Relaxed structures from a DFT study of interstitial H in amorphous In-Ga-Zn oxide (In:Ga:Zn = 3:1:2)

They can include metastable forms and reference structures, such as a clean host or a free molecule. Learned potentials proposed many of the starting structures, and made any amorphous part.

A periodic cell (Ga12HIn36O96Zn24, charge -1), relaxed in r2SCAN:
169
Lattice="12.9662 0 0 0 12.9662 0 0 0 12.9662" pbc="T T T"
Ga 0.687 0.406 0.031
Zn 4.517 6.989 0.041
O 6.833 8.637 0.119
Ga 8.934 11.792 0.246
In 10.674 2.064 0.55
O 8.833 3.06 0.49
In 12.136 5.428 0.671
Zn 7.416 1.805 0.768
Zn 3.942 0.045 0.88
O 1.012 4.473 0.852
O 5.935 5.829 0.89
O 4.926 11.177 1.048
Zn 8.694 4.843 1.115
O 2.124 0.55 1.163
In 10.91 9.365 1.24
O 12.65 12.299 1.171
O 7.587 12.855 1.403
Zn 4.888 4.312 1.501
In 0.743 10.566 1.535
In 3.529 9.697 1.7
O 6.088 2.797 1.79
O 11.817 7.4 1.774
O 4.527 7.941 1.819
O 1.587 8.53 1.825
O 9.753 11.199 1.825
H 11.756 2.9 1.875
O 10.521 4.994 1.915
In 6.832 7.638 1.919
O 9.109 8.449 1.942
O 10.226 1.172 2.548
Ga 1.699 4.202 2.56
O 3.397 4.983 2.63
O 8.116 5.981 2.563
In 6.013 11.887 2.691
O 4.366 0.476 2.8
In 10.071 6.84 2.925
Zn 0.474 7.364 2.898
O 6.882 9.848 2.941
O 12.054 10.232 2.924
O 2.326 10.985 2.932
In 11.373 12.35 2.913
Zn 10.378 3.258 3.001
Zn 8.624 0.438 3.195
In 2.076 0.506 3.244
O 0.516 5.444 3.326
O 1.511 2.612 3.474
In 5.522 2.027 3.606
In 3.993 6.722 3.618
In 8.907 10.046 3.562
O 6.09 7.046 3.875
O 6.901 0.444 4.082
O 8.653 3.419 4.09
In 7.157 5.046 4.14
O 0.011 0.139 4.177
O 9.649 11.953 4.313
Zn 2.008 9.574 4.365
O 10.037 8.515 4.535
O 5.5 3.836 4.574
O 10.808 5.922 4.634
O 3.777 8.662 4.616
O 5.204 11.18 4.625
Zn 12.91 2.071 4.654
O 11.47 3.375 4.666
Ga 12.394 4.992 4.733
O 0.573 8.232 4.698
In 5.957 9.11 4.722
Zn 11.851 9.347 4.699
O 2.607 0.467 5.255
O 3.618 6.12 5.612
O 7.705 10.322 5.561
In 6.753 12.194 5.819
In 9.607 3.849 5.851
O 8.079 5.624 5.913
O 1.715 10.773 5.862
In 3.595 11.707 5.858
O 11.69 10.635 6.107
O 0.353 5.582 6.185
In 10.143 7.041 6.229
In 4.277 4.306 6.335
In 0.245 12.223 6.254
Ga 0.54 7.38 6.409
In 9.992 11.881 6.401
O 0.296 2.52 6.522
O 6.155 8.041 6.565
O 4.365 2.243 6.737
O 8.302 0.125 6.838
In 2.24 1.858 6.837
In 4.02 7.875 6.781
O 11.494 0.198 6.989
O 11.868 7.973 7.007
O 5.132 12.534 7.095
O 10.395 5.157 7.226
Ga 7.083 6.496 7.236
Zn 7.901 9.42 7.255
O 3.874 10.062 7.342
O 1.945 7.979 7.439
O 8.767 7.746 7.535
O 9.837 2.582 7.627
O 2.425 3.9 7.614
O 5.701 5.154 7.556
Zn 11.852 1.905 7.791
Zn 0.518 4.551 7.811
Zn 1.955 9.971 7.766
O 1.452 0.215 7.877
O 9.566 10.52 8.073
Ga 8.702 1.234 8.235
In 11.546 9.703 8.161
In 5.348 1.336 8.331
O 0.365 10.715 8.415
O 7.208 2.237 8.73
O 6.757 10.082 8.727
Ga 10.351 4.279 8.809
O 12.107 3.666 8.937
O 4.368 7.543 8.864
In 4.921 11.104 8.856
O 7.173 6.615 9.139
O 0.537 6.177 9.16
Zn 2.71 3.469 9.446
Zn 9.095 7.335 9.447
In 2.389 7.067 9.504
O 9.069 0.06 9.65
In 5.274 5.598 9.559
In 0.4 12.442 9.583
O 5.935 12.738 9.607
O 11.877 1.141 9.784
O 3.056 11.476 9.843
O 3.979 1.986 9.856
O 10.464 5.977 9.884
O 11.462 8.549 9.941
In 8.402 10.915 9.857
In 6.188 8.394 10.03
O 3.295 5.214 10.146
O 9.269 3.611 10.211
Ga 12.129 6.83 10.181
Ga 7.597 2.961 10.402
O 11.524 11.529 10.363
O 8.305 8.811 10.465
O 1.915 8.763 10.607
Ga 10.613 0.12 10.718
Zn 3.207 0.275 10.741
In 12.517 2.893 10.876
O 1.535 3.264 10.936
O 6.267 4.184 10.869
O 4.947 9.914 10.977
Ga 3.065 10.123 11.117
O 5.51 6.882 11.303
Zn 11.476 9.9 11.343
O 1.398 12.916 11.354
Zn 6.406 12.923 11.431
Zn 9.814 4.997 11.535
O 6.968 1.804 11.729
In 4.947 2.576 11.706
O 7.569 11.436 11.864
O 12.731 6.662 11.953
O 4.593 0.503 12.139
Zn 6.844 5.737 12.124
O 11.334 4.047 12.2
In 2.274 4.767 12.16
O 9.893 0.257 12.43
Zn 8.605 8.406 12.385
O 12.38 1.568 12.479
O 8.685 6.222 12.477
O 2.697 6.748 12.514
O 9.825 9.991 12.456
In 1.188 8.154 12.599
Zn 6.037 10.292 12.625
O 3.862 3.698 12.938
O 12.612 9.582 12.909
O 2.476 10.165 12.874

A periodic cell (Ga12HIn36O96Zn24, charge -1), relaxed in HSE06:
169
Lattice="12.9662 0 0 0 12.9662 0 0 0 12.9662" pbc="T T T"
Ga 0.695 0.398 0.03
Zn 4.51 6.988 0.045
O 6.839 8.633 0.148
Ga 8.941 11.789 0.242
O 8.863 3.038 0.546
In 10.692 2.043 0.569
In 12.127 5.425 0.661
Zn 7.418 1.809 0.756
Zn 3.949 0.045 0.892
O 1.008 4.502 0.868
O 5.927 5.828 0.888
Zn 8.711 4.849 1.111
O 4.931 11.167 1.061
O 2.126 0.543 1.177
In 10.914 9.362 1.245
O 12.672 12.281 1.169
O 7.585 12.844 1.399
Zn 4.875 4.307 1.492
In 0.747 10.549 1.541
In 3.524 9.688 1.685
O 6.081 2.792 1.779
O 11.807 7.4 1.776
O 4.52 7.944 1.834
O 1.579 8.522 1.806
O 9.752 11.199 1.824
H 11.754 2.908 1.868
O 10.53 5.008 1.915
In 6.821 7.616 1.925
O 9.122 8.449 1.952
O 10.251 1.143 2.556
Ga 1.695 4.226 2.572
O 3.4 4.988 2.646
O 8.114 5.979 2.573
In 6.006 11.878 2.698
O 4.382 0.487 2.811
In 10.07 6.841 2.922
Zn 0.462 7.375 2.898
O 12.053 10.231 2.917
O 2.333 10.948 2.919
In 11.394 12.336 2.907
Zn 10.36 3.263 3.006
O 6.889 9.855 2.961
Zn 8.648 0.365 3.163
In 2.083 0.548 3.248
O 0.525 5.458 3.355
O 1.5 2.626 3.462
In 5.569 2.019 3.593
In 4.008 6.716 3.632
In 8.908 10.031 3.558
O 6.092 7.047 3.872
O 6.916 0.424 4.073
O 8.649 3.429 4.107
In 7.162 5.044 4.149
O 0.022 0.14 4.171
O 9.67 11.912 4.316
Zn 2.021 9.578 4.379
O 10.033 8.523 4.541
Zn 12.897 2.081 4.639
O 5.523 3.81 4.581
O 10.803 5.946 4.634
O 3.785 8.645 4.634
O 5.2 11.18 4.625
O 11.46 3.395 4.671
Ga 12.381 5.007 4.738
O 0.572 8.246 4.702
In 5.952 9.114 4.722
Zn 11.842 9.357 4.705
O 2.618 0.482 5.25
O 3.644 6.106 5.618
O 7.686 10.316 5.566
In 6.763 12.188 5.809
In 9.599 3.842 5.857
O 8.055 5.613 5.92
O 1.731 10.808 5.86
In 3.609 11.729 5.853
O 11.714 10.644 6.12
O 0.326 5.597 6.197
In 10.143 7.044 6.231
In 0.248 12.241 6.244
In 4.288 4.296 6.341
Ga 0.53 7.391 6.406
In 10.008 11.87 6.399
O 0.292 2.5 6.507
O 6.14 8.039 6.554
O 8.316 0.098 6.83
In 2.225 1.86 6.837
O 4.341 2.25 6.761
In 4.016 7.875 6.776
O 11.495 0.19 6.984
O 11.858 7.986 7.001
O 5.152 12.541 7.082
O 10.368 5.155 7.219
Ga 7.062 6.497 7.227
Zn 7.9 9.421 7.256
O 3.881 10.08 7.333
O 1.944 7.988 7.424
O 8.758 7.738 7.519
O 9.826 2.572 7.615
O 2.409 3.884 7.62
O 5.687 5.153 7.571
Zn 1.956 9.987 7.747
Zn 11.848 1.903 7.783
Zn 0.518 4.566 7.822
O 1.433 0.221 7.876
O 9.584 10.511 8.076
Ga 8.7 1.216 8.219
In 11.564 9.707 8.164
In 5.329 1.337 8.329
O 0.373 10.709 8.445
O 7.199 2.204 8.717
O 6.761 10.094 8.739
Ga 10.354 4.284 8.803
In 4.923 11.102 8.845
O 12.098 3.663 8.94
O 4.356 7.552 8.851
O 7.149 6.638 9.125
O 0.531 6.201 9.158
Zn 9.077 7.332 9.431
Zn 2.716 3.485 9.46
In 2.382 7.072 9.485
O 9.066 0.04 9.639
In 5.258 5.618 9.558
In 0.394 12.447 9.586
O 5.866 12.751 9.616
O 11.871 1.143 9.795
O 3.977 1.995 9.862
O 10.464 5.989 9.873
O 11.475 8.561 9.938
In 8.417 10.893 9.855
O 3.077 11.455 9.854
In 6.183 8.398 10.024
O 3.289 5.24 10.139
O 9.239 3.633 10.179
Ga 12.126 6.843 10.186
Ga 7.573 2.975 10.365
O 11.532 11.538 10.374
O 8.297 8.807 10.467
O 1.936 8.735 10.625
Ga 10.605 0.116 10.711
Zn 3.231 0.253 10.75
O 6.247 4.187 10.841
In 12.512 2.887 10.882
O 1.507 3.315 10.932
O 4.96 9.898 10.983
Ga 3.081 10.099 11.116
O 5.506 6.896 11.295
O 1.401 12.933 11.342
Zn 11.489 9.905 11.351
Zn 6.422 12.938 11.414
Zn 9.816 4.992 11.511
O 6.969 1.827 11.712
In 4.945 2.574 11.695
O 7.58 11.438 11.853
O 12.717 6.672 11.958
Zn 6.825 5.738 12.116
O 4.605 0.516 12.154
O 11.336 4.053 12.187
In 2.269 4.769 12.172
O 9.9 0.252 12.426
Zn 8.598 8.412 12.392
O 12.394 1.573 12.493
O 8.672 6.189 12.473
O 2.686 6.733 12.544
O 9.834 9.981 12.466
In 1.188 8.144 12.602
Zn 6.048 10.287 12.631
O 3.865 3.703 12.913
O 12.617 9.572 12.92
O 2.487 10.155 12.868

A periodic cell (Ga12HIn36O96Zn24, charge +1), relaxed in r2SCAN:
169
Lattice="12.9662 0 0 0 12.9662 0 0 0 12.9662" pbc="T T T"
Ga 0.583 0.411 0.105
O 6.847 8.685 0.067
Ga 8.887 11.762 0.213
In 10.48 2.068 0.411
O 8.706 3.064 0.545
In 12.149 5.381 0.668
Zn 7.285 1.784 0.768
O 6.072 5.923 0.816
O 1.088 4.551 0.864
Zn 3.842 12.942 0.909
O 4.932 11.179 1.027
O 12.497 12.162 1.007
Zn 8.712 4.885 1.067
In 10.898 9.332 1.213
O 1.999 0.359 1.25
Zn 4.998 4.445 1.359
O 7.635 12.877 1.353
In 0.726 10.534 1.54
O 5.866 2.736 1.64
In 3.525 9.7 1.678
O 11.836 7.254 1.793
O 4.58 7.989 1.753
O 1.565 8.411 1.801
O 9.726 11.168 1.788
O 10.584 4.749 1.944
In 6.886 7.695 1.886
O 9.128 8.412 1.901
O 3.537 5.279 2.369
O 10.297 1.356 2.471
Ga 2.032 4.228 2.457
O 8.176 5.937 2.584
In 6.021 11.928 2.672
In 11.328 12.317 2.779
O 4.256 0.309 2.85
In 10.08 6.813 2.9
Zn 0.502 7.147 2.932
O 6.921 9.858 2.92
O 12.018 10.185 2.903
O 2.29 10.869 2.935
Zn 8.6 0.557 3.146
Zn 10.126 3.265 3.11
O 2.71 2.647 3.164
In 2.016 0.605 3.32
In 4.914 2.201 3.395
O 0.782 5.193 3.482
In 4.045 6.808 3.608
In 8.926 10.074 3.559
O 6.145 7.083 3.84
O 12.908 0.144 4.001
O 6.852 0.475 3.977
In 7.095 5.042 4.123
O 8.505 3.349 4.21
O 9.664 12.078 4.205
Zn 1.974 9.47 4.317
O 5.387 3.905 4.48
O 10.034 8.493 4.511
H 10.99 5.057 4.563
O 11.031 6.035 4.574
O 3.807 8.689 4.638
O 5.224 11.15 4.616
O 0.555 8.139 4.659
In 6.009 9.134 4.709
Zn 11.853 9.323 4.705
O 11.293 3.463 4.763
Zn 12.097 1.667 4.956
Ga 0.107 4.372 4.981
O 2.351 0.27 5.395
O 0.737 2.708 5.407
O 7.777 10.432 5.534
O 3.553 6.14 5.575
In 6.716 12.304 5.735
O 1.684 10.656 5.835
In 3.588 11.579 5.797
O 8.074 5.625 5.875
In 9.386 3.734 6.016
O 11.654 10.73 6.055
In 10.171 6.999 6.224
In 0.295 12.195 6.192
In 4.247 4.337 6.28
In 9.956 11.953 6.292
O 0.252 5.538 6.363
Ga 0.527 7.336 6.375
O 11.489 0.531 6.49
O 6.148 8.073 6.543
In 2.163 1.939 6.702
O 4.277 2.279 6.697
O 8.293 0.182 6.79
In 4 7.874 6.771
O 11.87 8.041 6.944
O 5.075 12.556 7.043
O 10.302 5.117 7.233
Ga 7.082 6.529 7.186
Zn 7.927 9.476 7.205
O 1.92 7.931 7.441
O 3.813 10.068 7.389
O 5.681 5.186 7.487
O 8.778 7.784 7.474
O 2.268 3.847 7.621
O 9.831 2.517 7.724
Zn 1.877 9.876 7.734
O 0.87 0.717 7.885
Zn 11.89 1.712 8.021
O 9.582 10.608 8.022
Zn 0.558 4.737 8.101
In 11.537 9.763 8.129
O 0.356 10.902 8.231
Ga 8.616 1.208 8.258
In 5.272 1.354 8.294
O 7.149 2.249 8.709
O 6.724 10.114 8.671
Ga 10.387 4.233 8.816
O 4.383 7.572 8.846
In 4.86 11.142 8.847
O 12.142 3.554 8.902
O 7.186 6.614 9.081
O 0.59 6.249 9.314
Zn 2.712 3.438 9.431
Zn 9.093 7.325 9.376
In 5.295 5.595 9.511
O 9.029 0.013 9.631
In 2.465 7.135 9.643
In 0.495 12.425 9.639
O 5.854 12.77 9.594
O 10.505 5.983 9.841
In 8.353 10.897 9.814
O 2.9 11.621 9.85
O 3.974 2.009 9.879
In 6.163 8.424 9.945
O 11.471 8.594 9.9
O 11.812 1.136 9.953
O 3.319 5.196 10.046
O 9.256 3.626 10.213
Ga 12.12 6.894 10.228
O 11.578 11.499 10.286
Ga 7.572 2.981 10.377
O 8.298 8.809 10.393
O 1.804 8.902 10.533
Ga 10.558 0.009 10.69
Zn 3.174 0.369 10.826
O 1.49 3.352 10.911
O 6.283 4.22 10.86
O 4.862 9.982 10.894
In 12.525 2.854 10.985
Ga 2.986 10.203 11.095
O 5.533 6.922 11.241
Zn 11.483 9.907 11.337
O 1.309 0.187 11.387
Zn 6.343 12.932 11.418
Zn 9.809 5.053 11.471
O 6.953 1.804 11.694
In 4.953 2.611 11.746
O 7.53 11.447 11.817
Zn 6.904 5.811 12.028
O 12.71 6.658 11.988
In 2.267 4.854 12.089
O 4.553 0.543 12.207
O 11.256 4.032 12.21
O 2.762 6.867 12.202
Zn 8.599 8.446 12.315
O 9.906 0.214 12.401
O 9.816 10.021 12.411
O 8.744 6.262 12.477
In 1.185 8.155 12.606
Zn 5.989 10.302 12.572
O 12.443 1.833 12.867
O 3.866 3.84 12.861
O 12.581 9.528 12.907
O 2.432 10.189 12.871
Zn 4.559 7.053 12.956

A periodic cell (Ga12HIn36O96Zn24, charge +1), relaxed in HSE06:
169
Lattice="12.9662 0 0 0 12.9662 0 0 0 12.9662" pbc="T T T"
Ga 0.61 0.406 0.102
O 6.847 8.691 0.094
Ga 8.892 11.764 0.208
In 10.494 2.021 0.432
O 8.746 3.022 0.673
In 12.135 5.38 0.662
Zn 7.274 1.792 0.784
O 6.064 5.944 0.807
O 1.07 4.563 0.864
Zn 3.861 12.956 0.923
O 12.552 12.152 1.026
Zn 8.732 4.887 1.066
O 4.94 11.182 1.052
In 10.897 9.335 1.216
O 2.02 0.401 1.255
Zn 4.972 4.477 1.307
O 7.638 12.871 1.324
In 0.732 10.495 1.538
O 5.827 2.754 1.607
In 3.527 9.701 1.668
O 11.823 7.248 1.788
O 4.572 7.999 1.774
O 1.555 8.411 1.789
O 9.732 11.183 1.788
O 10.59 4.763 1.949
In 6.878 7.693 1.898
O 9.142 8.418 1.911
O 3.539 5.259 2.406
O 10.347 1.32 2.49
Ga 2.003 4.255 2.454
O 8.17 5.945 2.585
In 6.019 11.923 2.691
In 11.371 12.287 2.785
O 4.28 0.349 2.867
In 10.076 6.812 2.895
Zn 0.484 7.17 2.934
O 6.928 9.844 2.939
O 12.025 10.171 2.891
O 2.294 10.853 2.916
Zn 8.66 0.445 3.102
O 2.659 2.659 3.147
Zn 10.101 3.253 3.095
In 2.013 0.602 3.319
In 4.807 2.292 3.326
O 0.768 5.208 3.49
In 4.059 6.799 3.619
In 8.928 10.056 3.562
O 6.143 7.078 3.838
O 12.929 0.136 4.012
O 6.953 0.348 3.975
In 7.1 5.042 4.124
O 8.506 3.376 4.217
O 9.73 12.002 4.218
Zn 1.995 9.487 4.335
O 5.393 3.898 4.482
O 10.04 8.493 4.514
H 10.965 5.05 4.559
O 10.979 6.025 4.577
O 3.81 8.667 4.648
O 5.214 11.14 4.623
O 0.56 8.159 4.665
In 6.003 9.132 4.711
Zn 11.848 9.333 4.711
O 11.286 3.47 4.752
Zn 12.097 1.67 4.944
Ga 0.088 4.376 4.978
O 2.381 0.304 5.384
O 0.723 2.72 5.412
O 7.763 10.397 5.535
O 3.581 6.13 5.586
In 6.742 12.268 5.741
O 1.714 10.705 5.834
In 3.612 11.624 5.809
O 8.036 5.601 5.891
In 9.38 3.746 6.01
O 11.69 10.736 6.077
In 10.176 7.004 6.228
In 0.306 12.209 6.199
In 4.273 4.336 6.285
In 9.99 11.945 6.299
O 0.237 5.549 6.352
Ga 0.521 7.342 6.37
O 11.498 0.534 6.485
O 6.136 8.065 6.534
In 2.144 1.956 6.701
O 4.248 2.301 6.733
O 8.319 0.135 6.801
In 4.002 7.878 6.762
O 11.866 8.046 6.939
O 5.111 12.571 7.038
O 10.28 5.121 7.228
Ga 7.061 6.525 7.185
Zn 7.936 9.467 7.209
O 1.921 7.948 7.419
O 3.83 10.093 7.382
O 5.669 5.181 7.517
O 8.772 7.767 7.463
O 2.231 3.834 7.641
O 9.804 2.518 7.706
Zn 1.896 9.901 7.713
O 0.88 0.695 7.873
Zn 11.879 1.713 8.021
O 9.609 10.594 8.028
Zn 0.532 4.738 8.096
In 11.561 9.758 8.132
Ga 8.615 1.192 8.246
In 5.253 1.36 8.296
O 0.366 10.895 8.254
O 7.139 2.213 8.704
O 6.734 10.128 8.679
Ga 10.371 4.235 8.805
O 4.368 7.587 8.832
In 4.866 11.14 8.849
O 12.113 3.553 8.903
O 7.159 6.638 9.075
O 0.566 6.277 9.281
Zn 2.708 3.455 9.448
Zn 9.072 7.319 9.367
In 5.269 5.621 9.52
In 2.44 7.141 9.584
In 0.5 12.428 9.643
O 5.777 12.788 9.614
O 9.037 12.962 9.622
O 10.499 5.991 9.836
In 8.372 10.88 9.809
O 11.813 1.139 9.948
O 3.969 2.024 9.887
In 6.157 8.433 9.932
O 11.487 8.604 9.898
O 2.911 11.592 9.86
O 3.296 5.235 10.037
O 9.224 3.644 10.186
Ga 12.112 6.9 10.225
Ga 7.544 2.999 10.345
O 11.6 11.513 10.308
O 8.291 8.809 10.394
O 1.83 8.862 10.558
Ga 10.563 0.009 10.682
Zn 3.209 0.344 10.823
O 6.258 4.23 10.836
O 1.443 3.412 10.898
O 4.877 9.975 10.895
In 12.508 2.851 10.988
Ga 3.002 10.176 11.096
O 5.528 6.947 11.232
Zn 11.491 9.911 11.342
O 1.326 0.188 11.377
Zn 6.375 12.958 11.405
Zn 9.82 5.043 11.453
O 6.958 1.84 11.692
In 4.949 2.608 11.742
O 7.542 11.449 11.799
Zn 6.889 5.827 12.017
O 12.703 6.649 11.981
In 2.249 4.866 12.091
O 4.57 0.555 12.216
O 11.246 4.013 12.218
O 2.752 6.847 12.275
Zn 8.585 8.461 12.319
O 9.913 0.208 12.389
O 9.822 10.015 12.422
O 8.735 6.224 12.471
In 1.183 8.138 12.605
Zn 6.001 10.312 12.578
O 12.437 1.801 12.847
O 3.851 3.844 12.821
O 12.58 9.509 12.914
O 2.446 10.177 12.868
Zn 4.558 7.076 12.958

A periodic cell (Ga12HIn36O96Zn24, charge +1), relaxed in r2SCAN:
169
Lattice="12.9662 0 0 0 12.9662 0 0 0 12.9662" pbc="T T T"
O 3.866 3.671 0.013
Zn 4.493 7.025 0.042
Ga 0.663 0.555 0.115
O 6.802 8.636 0.122
Ga 8.9 11.595 0.228
In 10.598 1.388 0.627
O 9.12 2.887 0.554
Zn 7.469 1.821 0.749
In 12.21 5.537 0.715
O 1.009 4.472 0.838
Zn 3.947 0.048 0.893
O 5.894 5.851 0.905
Zn 8.796 4.739 1.079
O 4.918 11.185 1.052
O 2.114 0.488 1.213
O 12.529 12.421 1.171
In 10.907 9.335 1.286
O 7.699 12.871 1.393
Zn 4.898 4.31 1.527
In 0.733 10.665 1.469
In 3.499 9.71 1.707
O 6.22 2.868 1.784
O 11.784 7.377 1.809
O 4.507 7.962 1.821
O 1.548 8.559 1.793
O 10.642 4.811 1.904
In 6.856 7.608 1.903
O 9.768 11.178 1.854
O 9.085 8.404 1.97
O 8.154 5.865 2.514
Ga 1.701 4.213 2.558
O 3.39 4.989 2.622
O 10.384 1.221 2.666
In 6.022 11.889 2.689
O 4.414 0.519 2.779
In 10.047 6.78 2.927
Zn 0.498 7.395 2.914
O 6.887 9.873 2.931
O 12.109 10.215 2.924
O 2.292 11.011 2.909
Zn 10.207 3.246 3.029
In 11.449 12.264 3.076
Zn 8.688 0.365 3.182
In 2.122 0.528 3.29
O 0.491 5.458 3.292
O 1.449 2.608 3.431
In 5.62 2.038 3.581
In 4.005 6.727 3.607
In 8.899 10.021 3.594
O 6.124 7.042 3.84
O 6.94 0.419 4.053
O 8.569 3.35 4.138
In 7.14 5.043 4.136
O 0.047 0.126 4.26
Zn 2.001 9.595 4.346
O 9.682 11.965 4.321
O 5.479 3.837 4.548
O 10.068 8.499 4.522
O 11.452 3.349 4.589
O 10.762 5.872 4.625
O 3.775 8.669 4.608
O 5.188 11.194 4.63
Zn 12.901 2.065 4.676
Ga 12.375 4.97 4.699
O 0.585 8.233 4.708
In 5.941 9.121 4.696
Zn 11.867 9.33 4.733
O 2.675 0.513 5.271
O 7.713 10.346 5.538
O 3.638 6.115 5.594
In 9.592 3.859 5.847
O 1.713 10.79 5.839
In 6.725 12.204 5.817
O 8.084 5.6 5.904
In 3.588 11.715 5.884
O 11.653 10.654 6.099
O 0.312 5.569 6.165
In 10.179 7.04 6.229
In 4.285 4.303 6.333
In 0.227 12.199 6.34
Ga 0.536 7.36 6.411
In 9.96 11.888 6.43
O 0.279 2.539 6.534
O 6.156 8.038 6.531
O 8.282 0.162 6.795
In 2.241 1.881 6.846
O 4.368 2.261 6.79
In 4.025 7.864 6.773
O 11.879 8.008 7.014
O 11.469 0.167 7.108
O 5.121 12.534 7.126
O 10.448 5.143 7.197
Ga 7.091 6.491 7.22
Zn 7.856 9.409 7.218
O 1.953 7.936 7.434
O 3.845 10.067 7.372
O 5.71 5.159 7.548
O 8.757 7.749 7.48
O 9.843 2.595 7.636
O 2.412 3.913 7.626
Zn 1.927 9.905 7.702
Zn 11.871 1.895 7.814
Zn 0.504 4.54 7.8
O 1.445 0.254 7.898
O 9.507 10.522 8.071
Ga 8.68 1.258 8.191
In 11.522 9.755 8.185
O 0.382 10.738 8.336
In 5.343 1.325 8.362
O 7.201 2.246 8.734
O 6.673 10.058 8.673
Ga 10.367 4.264 8.778
O 4.363 7.529 8.857
In 4.853 11.127 8.888
O 12.11 3.632 8.984
O 7.185 6.624 9.127
O 0.545 6.17 9.169
Zn 9.104 7.437 9.382
Zn 2.707 3.472 9.454
In 5.286 5.593 9.548
In 2.398 7.061 9.529
O 9.031 0.051 9.589
In 0.507 12.39 9.611
O 5.996 12.699 9.62
O 10.472 6.031 9.778
In 8.244 10.956 9.79
O 11.906 1.103 9.906
O 3.989 1.996 9.893
O 11.417 8.555 9.93
O 2.969 11.571 9.918
In 6.147 8.387 9.993
O 9.269 3.669 10.216
O 3.315 5.2 10.167
Ga 12.139 6.864 10.15
O 11.569 11.42 10.227
Ga 7.608 2.975 10.386
O 8.261 8.846 10.444
Ga 10.603 12.937 10.54
O 1.883 8.789 10.594
Zn 3.16 0.359 10.831
In 12.534 2.846 10.913
O 6.283 4.191 10.882
O 4.892 9.929 10.944
O 1.527 3.276 10.959
Ga 3.022 10.149 11.12
Zn 9.677 5.23 11.341
O 5.496 6.891 11.299
O 1.309 0.139 11.41
Zn 11.43 9.879 11.353
Zn 6.4 12.939 11.461
O 7.023 1.822 11.746
In 4.978 2.602 11.722
O 7.515 11.399 11.864
O 12.683 6.723 11.953
O 11.277 4.269 12.1
O 4.608 0.535 12.165
In 2.314 4.77 12.171
Zn 6.789 5.736 12.155
Zn 8.543 8.402 12.348
O 9.942 12.917 12.296
O 2.676 6.773 12.474
O 9.8 9.916 12.499
H 10.715 3.683 12.643
O 8.643 6.191 12.56
In 1.172 8.192 12.591
Zn 5.971 10.269 12.611
O 12.406 1.912 12.819
O 12.577 9.625 12.921
O 2.438 10.22 12.878
